Relaxed crystal structures

TlScO2 (Pmmn), relaxed in optB86b-vdW:
{"group": "Pmmn", "origin": 2, "cell": {"a": 3.238, "b": 4.053, "c": 10.023}, "sites": [["Tl", "2a", 0.25, 0.25, 0.1387], ["Sc", "2a", 0.25, 0.25, 0.5947], ["O", "2b", 0.25, 0.75, 0.2722], ["O", "2b", 0.25, 0.75, 0.5527]]}

TlSbO3 (P-31c), relaxed in optB86b-vdW:
{"group": "P-31c", "cell": {"a": 5.389, "c": 14.194}, "sites": [["Tl", "4f", "1/3", "2/3", 0.5642], ["Sb", "2a", 0, 0, 0.25], ["Sb", "2c", "1/3", "2/3", 0.25], ["O", "12i", 0.2837, 0.3333, 0.3295]]}

Tl3BO3 (P63/m), relaxed in optB86b-vdW:
{"group": "P6_3/m", "cell": {"a": 9.315, "c": 3.724}, "sites": [["Tl", "6h", 0.2948, 0.3546, 0.25], ["B", "2d", "2/3", "1/3", 0.25], ["O", "6h", 0.59, 0.429, 0.25]]}

Tl2PbO2 (R-3m), relaxed in optB86b-vdW:
{"group": "R-3m", "cell": {"a": 3.633, "c": 27.77}, "sites": [["Pb", "3a", 0, 0, 0], ["O", "6c", 0, 0, 0.3881], ["Tl", "6c", 0, 0, 0.2249]]}

Tl2MgO2 (R-3m), relaxed in rev-vdW-DF2:
{"group": "R-3m", "cell": {"a": 3.275, "c": 27.704}, "sites": [["Mg", "3a", 0, 0, 0], ["O", "6c", 0, 0, 0.3734], ["Tl", "6c", 0, 0, 0.2325]]}

Tl2SrO2 (R-3m), relaxed in optB86b-vdW:
{"group": "R-3m", "cell": {"a": 3.628, "c": 27.395}, "sites": [["Sr", "3a", 0, 0, 0], ["O", "6c", 0, 0, 0.3848], ["Tl", "6c", 0, 0, 0.2258]]}

Tl4PbO3 (R-3m), relaxed in optB86b-vdW:
{"group": "R-3m", "cell": {"a": 3.61, "c": 46.878}, "sites": [["Pb", "3a", 0, 0, 0], ["O", "6c", 0, 0, 0.366], ["O", "3b", 0, 0, 0.5], ["Tl", "6c", 0, 0, 0.2687], ["Tl", "6c", 0, 0, 0.1349]]}

Tl2SnO2 (R-3m), relaxed in rev-vdW-DF2:
{"group": "R-3m", "cell": {"a": 3.556, "c": 28.294}, "sites": [["Sn", "3a", 0, 0, 0], ["O", "6c", 0, 0, 0.3838], ["Tl", "6c", 0, 0, 0.2269]]}

Tl5BiO4 (P2/m), relaxed in optB86b-vdW:
{"group": "P2/m", "cell": {"a": 6.488, "b": 3.603, "c": 9.303, "beta": 104.85}, "sites": [["Bi", "1a", 0, 0, 0], ["Tl", "1e", 0.5, 0.5, 0], ["O", "2m", 0.3459, 0, 0.1846], ["O", "2n", 0.9131, 0.5, 0.1509], ["Tl", "2m", 0.7543, 0, 0.3159], ["Tl", "2n", 0.2649, 0.5, 0.3416]]}

Tl5BiO4 (C2/m), relaxed in optB86b-vdW:
{"group": "C2/m", "cell": {"a": 16.313, "b": 3.552, "c": 7.527, "beta": 103.83}, "sites": [["Bi", "2a", 0, 0, 0], ["Tl", "2c", 0, 0, 0.5], ["Tl", "4i", 0.671, 0, 0.3076], ["Tl", "4i", 0.6637, 0, 0.8214], ["O", "4i", 0.1522, 0, 0.0468], ["O", "4i", 0.5142, 0, 0.2211]]}

Tl5SbO4 (P2/m), relaxed in optB86b-vdW:
{"group": "P2/m", "cell": {"a": 6.518, "b": 3.543, "c": 9.22, "beta": 104.75}, "sites": [["Sb", "1a", 0, 0, 0], ["Tl", "1e", 0.5, 0.5, 0], ["O", "2m", 0.3297, 0, 0.1784], ["O", "2n", 0.9141, 0.5, 0.1445], ["Tl", "2m", 0.7522, 0, 0.3121], ["Tl", "2n", 0.2595, 0.5, 0.3412]]}

Tl5BiO4 (C2/m), relaxed in optB86b-vdW:
{"group": "C2/m", "cell": {"a": 18.123, "b": 3.586, "c": 6.534, "beta": 93.79}, "sites": [["Bi", "2a", 0, 0, 0], ["Tl", "2d", 0, 0.5, 0.5], ["O", "4i", 0.0854, 0, 0.7347], ["O", "4i", 0.5791, 0, 0.1524], ["Tl", "4i", 0.1559, 0, 0.3797], ["Tl", "4i", 0.6685, 0, 0.869]]}
